Relaxed structures from a DFT study of these cases:
- tricarbonyl(cycloheptatriene)molybdenum adsorbed on bare TiN(100)
- the reaction Mo(cht)(CO)3 → Mo(cht)(CO)2* + CO* (Mo(cht)(CO)3 = tricarbonyl(cycloheptatriene)molybdenum) on bare TiN(100)
- the reaction Mo(cht)(CO)3 → MoC10H8O3* (in which its C bonds to the surface's N; Mo(cht)(CO)3 = tricarbonyl(cycloheptatriene)molybdenum) on bare TiN(100)
- the reaction Mo(cht)(CO)3 → C10H7MoO3* + H* (by C-H scission, on the surface's metal atoms; Mo(cht)(CO)3 = tricarbonyl(cycloheptatriene)molybdenum) on bare TiN(100)
- the reaction Mo(cht)(CO)3 → C10H7MoO3* + H* (by C-H scission, with the H going to the surface's N; Mo(cht)(CO)3 = tricarbonyl(cycloheptatriene)molybdenum) on bare TiN(100)

They can include metastable forms and reference structures, such as a clean host or a free molecule. Learned potentials proposed many of the starting structures, and made any amorphous part.

A slab (C10H8MoN52O3Ti52), relaxed in r2SCAN+rVV10 with the first 52 atoms held:
126
Lattice="10.77 0 0 0 10.77 0 0 0 27.5" pbc="T T F"
N 0 0 6
Ti 2.071 0.414 6
N 4.142 0.828 6
Ti 6.214 1.243 6
N 8.285 1.657 6
Ti 10.356 2.071 6
N 1.657 2.485 6
Ti 3.728 2.9 6
N 5.799 3.314 6
Ti 7.87 3.728 6
N 9.942 4.142 6
Ti 1.243 4.557 6
N 3.314 4.971 6
Ti 5.385 5.385 6
N 7.456 5.799 6
Ti 9.527 6.214 6
N 0.828 6.628 6
Ti 2.9 7.042 6
N 4.971 7.456 6
Ti 7.042 7.87 6
N 9.113 8.285 6
Ti 0.414 8.699 6
N 2.485 9.113 6
Ti 4.557 9.527 6
N 6.628 9.942 6
Ti 8.699 10.356 6
Ti 0 0 8.112
N 2.071 0.414 8.112
Ti 4.142 0.828 8.112
N 6.214 1.243 8.112
Ti 8.285 1.657 8.112
N 10.356 2.071 8.112
Ti 1.657 2.485 8.112
N 3.728 2.9 8.112
Ti 5.799 3.314 8.112
N 7.87 3.728 8.112
Ti 9.942 4.142 8.112
N 1.243 4.557 8.112
Ti 3.314 4.971 8.112
N 5.385 5.385 8.112
Ti 7.456 5.799 8.112
N 9.527 6.214 8.112
Ti 0.828 6.628 8.112
N 2.9 7.042 8.112
Ti 4.971 7.456 8.112
N 7.042 7.87 8.112
Ti 9.113 8.285 8.112
N 0.414 8.699 8.112
Ti 2.485 9.113 8.112
N 4.557 9.527 8.112
Ti 6.628 9.942 8.112
N 8.699 10.356 8.112
Ti 2.07 0.417 10.213
N 4.144 0.831 10.233
Ti 6.217 1.246 10.245
N 8.284 1.656 10.238
Ti 10.354 2.067 10.216
N 1.661 2.49 10.237
Ti 3.748 2.918 10.232
Ti 7.851 3.747 10.227
N 9.943 4.142 10.237
Ti 1.248 4.573 10.234
N 3.321 4.975 10.249
Ti 5.4 5.405 10.24
Ti 9.515 6.212 10.235
Ti 2.912 7.038 10.205
Ti 7.036 7.847 10.249
N 9.108 8.28 10.247
Ti 0.406 8.685 10.223
N 2.485 9.116 10.23
Ti 4.581 9.517 10.205
Ti 8.68 10.343 10.232
N 10.765 10.765 10.236
N 5.8 3.32 10.268
N 7.455 5.797 10.28
N 0.825 6.628 10.255
N 4.973 7.457 10.252
N 6.629 9.937 10.265
Ti 4.133 0.814 12.225
Ti 8.305 1.639 12.227
Ti 1.662 2.469 12.229
Ti 9.986 4.131 12.228
N 2.896 7.056 12.231
Ti 9.112 8.296 12.248
Ti 2.464 9.128 12.219
Ti 0.003 10.767 12.231
Ti 5.796 3.241 12.343
N 7.924 3.711 12.282
Ti 3.228 4.96 12.256
Ti 0.831 6.653 12.324
Ti 4.932 7.562 12.34
N 7.052 7.85 12.338
N 4.521 9.545 12.292
N 2.067 0.418 12.379
N 6.216 1.241 12.418
N 10.36 2.064 12.381
N 3.716 2.894 12.362
N 1.248 4.547 12.399
N 5.383 5.364 12.385
N 9.54 6.215 12.411
N 0.416 8.716 12.368
Ti 6.625 9.962 12.359
N 8.706 10.349 12.392
Ti 7.557 5.775 12.452
H 5.268 5.554 13.415
H 7.263 3.072 14.521
O 6.161 9.538 14.495
O 1.461 6.837 14.551
C 6.634 3.928 14.741
C 7.273 5.231 14.733
C 5.432 8.594 14.691
H 8.368 5.154 14.779
C 2.609 6.96 14.851
H 4.99 2.632 14.967
C 5.33 3.664 15.057
Mo 4.492 7.041 15.383
C 4.401 4.577 15.709
C 6.811 6.275 15.667
H 7.504 7.112 15.733
H 3.388 4.189 15.781
C 4.804 5.356 16.848
C 6.002 6.123 16.828
C 3.858 8.226 16.807
O 3.474 8.946 17.624
H 4.184 5.37 17.736
H 6.215 6.748 17.688

A slab (C10H8MoN52O3Ti52), relaxed in r2SCAN+rVV10 with the first 52 atoms held:
126
Lattice="10.77 0 0 0 10.77 0 0 0 27.5" pbc="T T F"
N 0 0 6
Ti 2.071 0.414 6
N 4.142 0.828 6
Ti 6.214 1.243 6
N 8.285 1.657 6
Ti 10.356 2.071 6
N 1.657 2.485 6
Ti 3.728 2.9 6
N 5.799 3.314 6
Ti 7.87 3.728 6
N 9.942 4.142 6
Ti 1.243 4.557 6
N 3.314 4.971 6
Ti 5.385 5.385 6
N 7.456 5.799 6
Ti 9.527 6.214 6
N 0.828 6.628 6
Ti 2.9 7.042 6
N 4.971 7.456 6
Ti 7.042 7.87 6
N 9.113 8.285 6
Ti 0.414 8.699 6
N 2.485 9.113 6
Ti 4.557 9.527 6
N 6.628 9.942 6
Ti 8.699 10.356 6
Ti 0 0 8.112
N 2.071 0.414 8.112
Ti 4.142 0.828 8.112
N 6.214 1.243 8.112
Ti 8.285 1.657 8.112
N 10.356 2.071 8.112
Ti 1.657 2.485 8.112
N 3.728 2.9 8.112
Ti 5.799 3.314 8.112
N 7.87 3.728 8.112
Ti 9.942 4.142 8.112
N 1.243 4.557 8.112
Ti 3.314 4.971 8.112
N 5.385 5.385 8.112
Ti 7.456 5.799 8.112
N 9.527 6.214 8.112
Ti 0.828 6.628 8.112
N 2.9 7.042 8.112
Ti 4.971 7.456 8.112
N 7.042 7.87 8.112
Ti 9.113 8.285 8.112
N 0.414 8.699 8.112
Ti 2.485 9.113 8.112
N 4.557 9.527 8.112
Ti 6.628 9.942 8.112
N 8.699 10.356 8.112
Ti 2.076 0.418 10.224
Ti 6.225 1.242 10.216
Ti 10.35 2.054 10.228
N 1.659 2.483 10.246
Ti 3.735 2.889 10.237
N 5.801 3.315 10.236
Ti 7.865 3.748 10.247
N 9.941 4.142 10.248
Ti 1.24 4.552 10.219
N 3.318 4.968 10.239
Ti 5.411 5.385 10.24
N 7.456 5.799 10.216
Ti 9.501 6.216 10.236
N 0.824 6.629 10.243
Ti 2.901 7.039 10.212
N 4.973 7.455 10.243
Ti 0.394 8.711 10.228
N 2.484 9.112 10.238
Ti 4.566 9.539 10.222
Ti 8.687 10.354 10.248
N 10.765 0.001 10.269
N 4.147 0.83 10.251
N 8.285 1.661 10.266
Ti 7.059 7.855 10.259
N 9.11 8.288 10.275
N 6.628 9.935 10.259
Ti 1.667 2.479 12.246
Ti 5.785 3.315 12.244
Ti 9.963 4.147 12.239
Ti 3.309 4.967 12.233
Ti 0.83 6.631 12.239
Ti 4.958 7.44 12.232
Ti 2.491 9.113 12.226
Ti 0.034 0.007 12.333
Ti 4.172 0.836 12.304
N 6.216 1.25 12.269
Ti 8.264 1.721 12.332
N 10.367 2.097 12.339
Ti 7.459 5.795 12.349
N 7.02 7.88 12.349
Ti 9.123 8.26 12.347
N 0.44 8.69 12.336
Ti 6.557 9.907 12.324
N 8.68 10.362 12.288
N 2.078 0.409 12.377
N 3.729 2.906 12.384
N 7.879 3.708 12.376
N 1.246 4.555 12.382
N 5.353 5.38 12.371
N 9.555 6.218 12.362
N 2.896 7.037 12.378
N 4.547 9.502 12.355
H 6.213 3.08 14.394
Mo 8.71 10.378 14.386
C 7.404 5.819 14.505
C 10.451 0.347 14.836
C 9.483 8.647 14.863
H 4.265 10.176 14.905
C 5.201 10.73 14.934
C 5.114 1.304 14.963
H 4.127 1.757 15.031
H 6.158 8.831 15.043
C 6.411 9.891 15.047
C 7.708 1.677 15.139
C 6.278 2.232 15.111
H 8.4 2.517 15.225
O 0.653 0.855 15.263
O 10.006 7.685 15.292
O 7.323 5.824 15.641
H 6.134 2.764 16.065
C 7.349 10.205 16.134
C 7.963 0.693 16.193
H 7.562 9.457 16.889
H 8.675 0.898 16.985

A slab (C10H8MoN52O3Ti52), relaxed in r2SCAN+rVV10 with the first 52 atoms held:
126
Lattice="10.77 0 0 0 10.77 0 0 0 27.5" pbc="T T F"
N 0 0 6
Ti 2.071 0.414 6
N 4.142 0.828 6
Ti 6.213 1.243 6
N 8.285 1.657 6
Ti 10.356 2.071 6
N 1.657 2.485 6
Ti 3.728 2.9 6
N 5.799 3.314 6
Ti 7.87 3.728 6
N 9.941 4.142 6
Ti 1.243 4.557 6
N 3.314 4.971 6
Ti 5.385 5.385 6
N 7.456 5.799 6
Ti 9.527 6.213 6
N 0.828 6.628 6
Ti 2.9 7.042 6
N 4.971 7.456 6
Ti 7.042 7.87 6
N 9.113 8.285 6
Ti 0.414 8.699 6
N 2.485 9.113 6
Ti 4.557 9.527 6
N 6.628 9.941 6
Ti 8.699 10.356 6
Ti 0 0 8.112
N 2.071 0.414 8.112
Ti 4.142 0.828 8.112
N 6.213 1.243 8.112
Ti 8.285 1.657 8.112
N 10.356 2.071 8.112
Ti 1.657 2.485 8.112
N 3.728 2.9 8.112
Ti 5.799 3.314 8.112
N 7.87 3.728 8.112
Ti 9.941 4.142 8.112
N 1.243 4.557 8.112
Ti 3.314 4.971 8.112
N 5.385 5.385 8.112
Ti 7.456 5.799 8.112
N 9.527 6.213 8.112
Ti 0.828 6.628 8.112
N 2.9 7.042 8.112
Ti 4.971 7.456 8.112
N 7.042 7.87 8.112
Ti 9.113 8.285 8.112
N 0.414 8.699 8.112
Ti 2.485 9.113 8.112
N 4.557 9.527 8.112
Ti 6.628 9.941 8.112
N 8.699 10.356 8.112
N 10.768 0.004 10.238
Ti 2.068 0.414 10.221
N 4.142 0.829 10.242
Ti 6.218 1.246 10.227
N 8.281 1.66 10.248
Ti 10.341 2.085 10.233
N 1.652 2.486 10.239
Ti 3.729 2.915 10.221
Ti 7.867 3.737 10.231
N 9.938 4.14 10.249
Ti 1.228 4.555 10.221
Ti 5.398 5.388 10.25
Ti 9.52 6.196 10.227
N 0.831 6.629 10.239
Ti 2.92 7.031 10.233
Ti 7.035 7.856 10.241
N 9.113 8.285 10.24
Ti 0.417 8.699 10.217
N 2.488 9.111 10.242
Ti 4.559 9.521 10.223
N 6.629 9.94 10.244
Ti 8.697 10.365 10.225
N 5.797 3.315 10.256
N 3.316 4.972 10.263
N 7.457 5.799 10.265
N 4.977 7.452 10.268
Ti 0.003 0.001 12.232
Ti 4.133 0.82 12.244
Ti 1.653 2.48 12.23
Ti 0.826 6.632 12.234
Ti 9.115 8.302 12.23
Ti 2.483 9.114 12.237
Ti 6.628 9.957 12.244
Ti 8.287 1.668 12.278
N 3.702 2.88 12.311
Ti 5.796 3.253 12.295
N 7.865 3.721 12.302
Ti 9.927 4.137 12.333
Ti 3.26 4.968 12.317
N 5.402 5.383 12.303
Ti 7.539 5.797 12.345
N 9.543 6.248 12.341
N 2.883 7.057 12.343
Ti 4.976 7.492 12.323
N 2.068 0.415 12.382
N 6.209 1.239 12.386
N 10.364 2.056 12.353
N 1.237 4.553 12.372
N 7.062 7.886 12.369
N 0.419 8.706 12.379
N 4.556 9.527 12.384
N 8.704 10.357 12.389
Mo 5.31 5.294 14.397
H 9.077 1.605 14.661
C 4.978 3.367 14.82
H 10.605 3.603 14.823
C 9.522 3.735 14.839
H 9.835 5.787 14.778
C 9.061 5.03 14.863
C 3.425 5.382 14.895
C 5.229 7.207 15.015
C 8.702 2.558 15.05
C 7.733 5.589 15.067
H 7.794 6.675 15.13
O 4.591 2.342 15.224
O 2.311 5.501 15.251
O 5.145 8.239 15.547
C 7.587 2.545 15.803
H 7.034 1.615 15.887
C 6.793 5.021 16.055
C 7.157 3.684 16.686
H 6.54 5.736 16.838
H 6.32 3.354 17.305
H 7.998 3.871 17.374
